Relaxed structures from a DFT study of one Cu atom on free-standing graphene with a divacancy whose 4 rim atoms are replaced by N and O in turn

They can include metastable forms and reference structures, such as a clean host or a free molecule. Learned potentials proposed many of the starting structures, and made any amorphous part.

A slab (C66CuN2O2), relaxed in r2SCAN+rVV10:
71
Lattice="14.7285 0 0 -7.3642 12.7552 0 0 0 14" pbc="T T F"
O -0.572 1.913 6.714
O 7.933 10.842 6.705
C 3.067 2.515 6.848
C 12.931 2.53 6.812
C 0.642 2.57 6.784
C -1.823 3.925 6.821
C 3.072 3.922 6.813
C 5.528 3.893 6.839
C 0.631 3.951 6.782
C 1.857 4.643 6.8
C 4.305 4.609 6.817
C 6.76 4.589 6.835
C -0.605 4.653 6.791
C -3.068 6.029 6.847
C 4.294 6.017 6.807
C 6.749 5.996 6.812
C 9.215 5.998 6.836
C -0.618 6.052 6.812
C 1.84 6.05 6.805
C 3.068 6.739 6.807
C 5.522 6.706 6.804
C 7.979 6.704 6.81
C 10.429 6.727 6.846
C -1.854 6.757 6.837
C 0.612 6.759 6.813
C -4.307 8.145 6.849
C 3.056 8.147 6.816
C 5.504 8.113 6.796
C 7.967 8.103 6.786
C 0.602 8.167 6.834
C 4.289 8.834 6.81
C 6.73 8.804 6.776
C 9.184 8.831 6.817
C 1.833 8.863 6.837
C -5.57 10.226 6.807
C 4.295 10.24 6.844
C 6.72 10.186 6.778
C 9.236 0.343 6.884
C 11.749 0.283 6.918
C 4.253 0.373 6.892
C 6.741 0.354 6.881
C 11.761 1.734 6.877
C 1.839 1.808 6.87
C 4.287 1.789 6.875
C 6.76 1.766 6.875
C 9.248 1.757 6.884
C 10.496 2.449 6.879
C 5.527 2.479 6.864
C 8.005 2.465 6.873
C 7.995 3.878 6.854
C 10.463 3.872 6.863
C 9.224 4.582 6.852
C 11.668 4.611 6.851
C -1.862 8.173 6.852
C -3.101 8.884 6.862
C -0.633 8.878 6.854
C -3.135 10.306 6.877
C -0.644 10.291 6.872
C 1.835 10.277 6.862
C 5.522 10.948 6.865
C -4.4 11.022 6.874
C -1.887 10.998 6.883
C 0.602 10.99 6.874
C 3.074 10.967 6.873
C -1.875 12.413 6.884
C 0.62 12.402 6.881
C 3.108 12.383 6.89
C -4.388 12.473 6.919
N 1.817 0.441 6.975
N 5.544 12.314 6.972
Cu 14.727 -0.001 7.295
